Relaxed structures from a DFT study of TiCpCl3 adsorbed on Si-terminated C54-TiSi2(111) precovered with 8.8 Cl per nm²

They can include metastable forms and reference structures, such as a clean host or a free molecule. Learned potentials proposed many of the starting structures, and made any amorphous part.

A slab (C5Cl15H5Si48Ti25), relaxed in rev-vdW-DF2 with the first 30 atoms held:
98
Lattice="11.8869 0 0 -3.2621 11.4608 0 0 0 30" pbc="T T F"
Si 0.07 2.651 6
Si 6.014 2.651 6
Si 2.945 6.471 6
Si 8.889 6.471 6
Si -0.123 10.292 6
Si 5.82 10.292 6
Si 3.042 1.896 6.934
Si 8.986 1.896 6.934
Si -0.026 5.716 6.934
Si 5.917 5.716 6.934
Si 2.849 9.536 6.934
Si 8.792 9.536 6.934
Ti 5.072 0.384 7.256
Ti 11.016 0.384 7.256
Ti 2.004 4.204 7.256
Ti 7.947 4.204 7.256
Ti -1.065 8.024 7.256
Ti 4.879 8.024 7.256
Ti -0.968 3.448 8.19
Ti 4.975 3.448 8.19
Ti 1.907 7.269 8.19
Ti 7.85 7.269 8.19
Ti -1.162 11.089 8.19
Ti 4.782 11.089 8.19
Si 1.062 1.936 8.512
Si 7.005 1.936 8.512
Si 3.937 5.757 8.512
Si 9.88 5.757 8.512
Si 0.868 9.577 8.512
Si 6.812 9.577 8.512
Si 4.021 1.242 9.402
Si 9.903 1.235 9.433
Si 0.944 5.007 9.435
Si 6.888 5.043 9.448
Si 3.773 8.852 9.447
Si -2.176 8.866 9.467
Si 2.93 3.457 9.705
Si 8.855 3.477 9.699
Si -0.21 7.298 9.695
Si 5.761 7.289 9.672
Si 2.702 11.141 9.688
Si 8.621 11.167 9.68
Si -0.09 10.397 10.485
Si 5.92 2.686 10.571
Si 2.845 6.47 10.561
Si 8.757 6.519 10.639
Si 5.74 10.367 10.565
Si 0.04 2.658 10.781
Ti -1.103 5.005 10.95
Ti 2.115 1.167 11.052
Ti 4.856 4.964 11.08
Ti 1.804 8.754 11.135
Ti 7.999 1.221 11.232
Ti 7.765 8.874 11.22
Ti 1.922 4.151 11.909
Ti 7.869 4.275 11.921
Si 0.831 6.39 11.939
Ti 4.633 7.988 11.882
Ti 10.861 0.331 11.968
Ti 5.029 0.41 11.975
Si 6.658 6.548 12.004
Si 9.962 2.809 12.147
Ti -1.231 7.954 12.056
Si 3.727 10.347 12.09
Si -2.181 10.45 12.066
Si 3.991 2.692 12.234
Si 0.046 10.177 12.838
Si 6.254 2.603 13.102
Si 3.467 5.679 13.217
Si 6.098 9.56 13.223
Si -1.435 5.365 13.431
Cl 8.715 8.114 13.469
Cl 8.945 0.429 13.551
Cl 2.869 7.87 13.624
Cl 2.782 10.939 14.14
Cl -3.007 11.455 14.054
Cl 1.27 3.24 14.243
Si -0.876 3.251 14.243
Cl 8.405 5.073 14.288
Cl -0.504 7.02 14.607
Cl 6.425 2.559 15.205
Cl 4.178 5.373 15.158
Cl 6.262 9.234 15.289
Cl 3.256 0.558 15.702
H -1.745 9.575 15.849
Cl 10.475 2.534 16.105
C -1.79 9.775 16.915
H 8.327 11.132 17.081
C -2.751 10.588 17.565
H 0.014 8.709 17.704
Ti 2.605 0.204 17.811
C -0.872 9.312 17.892
Cl 1.651 2.139 18.357
Cl 4.532 0.182 18.923
C -2.439 10.611 18.952
C -1.28 9.823 19.154
H -2.97 11.176 19.713
H -0.762 9.675 20.096

A slab (C5Cl15H5Si48Ti25), relaxed in rev-vdW-DF2 with the first 30 atoms held:
98
Lattice="11.8869 0 0 -3.2621 11.4608 0 0 0 30" pbc="T T F"
Si 0.07 2.651 6
Si 6.014 2.651 6
Si 2.945 6.471 6
Si 8.889 6.471 6
Si -0.123 10.292 6
Si 5.82 10.292 6
Si 3.042 1.896 6.934
Si 8.986 1.896 6.934
Si -0.026 5.716 6.934
Si 5.917 5.716 6.934
Si 2.848 9.536 6.934
Si 8.792 9.536 6.934
Ti 5.072 0.384 7.256
Ti 11.016 0.384 7.256
Ti 2.004 4.204 7.256
Ti 7.947 4.204 7.256
Ti -1.065 8.024 7.256
Ti 4.878 8.024 7.256
Ti -0.968 3.448 8.19
Ti 4.975 3.448 8.19
Ti 1.907 7.269 8.19
Ti 7.85 7.269 8.19
Ti -1.162 11.089 8.19
Ti 4.782 11.089 8.19
Si 1.062 1.936 8.512
Si 7.005 1.936 8.512
Si 3.937 5.757 8.512
Si 9.88 5.757 8.512
Si 0.868 9.577 8.512
Si 6.812 9.577 8.512
Si 3.976 1.207 9.449
Si 6.885 5.028 9.419
Si 3.81 8.846 9.439
Si 9.889 1.218 9.45
Si 0.957 5.028 9.454
Si -2.129 8.835 9.47
Si 2.935 3.464 9.713
Si 8.872 3.515 9.727
Si -0.127 7.23 9.742
Si 5.781 7.251 9.685
Si 2.713 11.103 9.676
Si 8.633 11.11 9.73
Si 0.012 2.717 10.511
Si 5.944 2.694 10.554
Si -0.26 10.312 10.57
Si 5.684 10.337 10.586
Si 2.837 6.524 10.65
Si 8.846 6.511 10.773
Ti 4.882 5.002 10.989
Ti 1.751 8.824 11.026
Ti 7.687 8.825 11.041
Ti 2.048 1.163 11.163
Ti -1.008 4.99 11.188
Ti 7.968 1.178 11.257
Ti 4.926 0.34 11.879
Ti -1.143 8.033 11.92
Ti 4.692 7.994 11.895
Ti 7.763 4.139 11.98
Ti 2.02 4.208 11.991
Si 6.745 6.538 12.007
Si 3.67 10.297 12.033
Ti 10.891 0.325 12.051
Si 4.109 2.794 12.123
Si 9.92 2.784 12.078
Si 0.941 6.517 12.212
Si -2.254 10.262 12.163
Si 0.28 2.5 12.874
Si 6.272 2.314 13.126
Si 6.235 9.491 13.193
Si 0.433 9.552 13.204
Si 3.693 5.604 13.32
Cl 3.155 0.373 13.526
Cl 8.98 0.315 13.628
Si 10.235 5.539 13.639
Cl 3.557 7.632 14.094
Cl 9.617 7.602 14.127
Cl -3.009 11.029 14.206
Cl 1.608 3.245 14.434
Cl 8.261 4.688 14.354
Cl 4.603 4.846 15.06
Cl 6.318 1.686 15.155
Cl 6.534 9.006 15.204
Cl 0.889 9.323 15.234
Cl -0.618 5.261 15.42
H 1.936 0.265 16.151
H 3.657 2.256 16.743
Cl 11.284 1.77 16.908
C 2.28 0.54 17.143
C 3.18 1.585 17.454
Cl 1.638 4.293 17.953
Ti 1.062 2.175 18.349
C -1.417 11.413 18.362
H -2.151 10.616 18.457
C 3.308 1.644 18.87
C 2.494 0.627 19.427
H 3.893 2.373 19.425
Cl 0.023 2.264 20.315
H 2.352 0.433 20.485

A slab (Cl12Si48Ti24), relaxed in rev-vdW-DF2 with the first 30 atoms held:
84
Lattice="11.8869 0 0 -3.2621 11.4608 0 0 0 30" pbc="T T F"
Si 0.07 2.651 6
Si 6.014 2.651 6
Si 2.945 6.471 6
Si 8.889 6.471 6
Si -0.123 10.292 6
Si 5.82 10.292 6
Si 3.042 1.896 6.934
Si 8.986 1.896 6.934
Si -0.026 5.716 6.934
Si 5.917 5.716 6.934
Si 2.849 9.536 6.934
Si 8.792 9.536 6.934
Ti 5.072 0.384 7.256
Ti 11.016 0.384 7.256
Ti 2.004 4.204 7.256
Ti 7.947 4.204 7.256
Ti -1.065 8.024 7.256
Ti 4.879 8.024 7.256
Ti -0.968 3.448 8.19
Ti 4.975 3.448 8.19
Ti 1.907 7.269 8.19
Ti 7.85 7.269 8.19
Ti -1.162 11.089 8.19
Ti 4.782 11.089 8.19
Si 1.062 1.936 8.512
Si 7.005 1.936 8.512
Si 3.937 5.757 8.512
Si 9.88 5.757 8.512
Si 0.868 9.577 8.512
Si 6.812 9.577 8.512
Si 3.984 1.186 9.425
Si 9.917 1.208 9.43
Si 0.954 5.006 9.442
Si 6.877 5.012 9.426
Si -2.126 8.862 9.448
Si 3.81 8.86 9.425
Si 2.951 3.45 9.717
Si 8.857 3.476 9.709
Si -0.174 7.259 9.675
Si 5.771 7.273 9.668
Si 2.729 11.087 9.702
Si 8.647 11.109 9.73
Si -0.053 2.65 10.486
Si 5.869 2.664 10.566
Si 2.954 6.526 10.743
Si -0.219 10.361 10.668
Si 5.718 10.364 10.651
Si 8.909 6.525 10.779
Ti 1.998 1.216 11.044
Ti 1.78 8.807 11.006
Ti 7.73 8.837 11.044
Ti 7.892 1.182 11.053
Ti -1.042 4.912 11.128
Ti 4.892 4.943 11.08
Ti 4.947 0.334 11.913
Ti 7.749 4.118 11.939
Ti 1.951 4.165 11.935
Si 0.857 6.497 11.875
Si 6.788 6.527 11.877
Ti -1.11 8.049 11.926
Ti 4.799 8.066 11.908
Ti 10.899 0.333 12.03
Si 9.799 2.668 12.071
Si 3.73 10.315 12.107
Si 4.038 2.687 12.195
Si -2.183 10.284 12.2
Si 0.193 2.612 12.82
Si 6.349 2.261 13.099
Si 0.632 9.415 13.286
Si 6.483 9.474 13.26
Si 4.298 5.3 13.548
Si 10.223 5.251 13.578
Cl 9.338 0.059 13.989
Cl -2.614 11.307 14.13
Cl 0.607 11.458 14.096
Cl 2.174 5.014 14.245
Cl 8.112 4.958 14.248
Cl 4.22 7.419 14.192
Cl -1.686 7.352 14.25
Cl 6.711 1.685 15.107
Cl 1.344 8.597 15.088
Cl 7.202 8.72 15.078
Cl -0.86 4.355 15.32
Cl 5.087 4.568 15.337
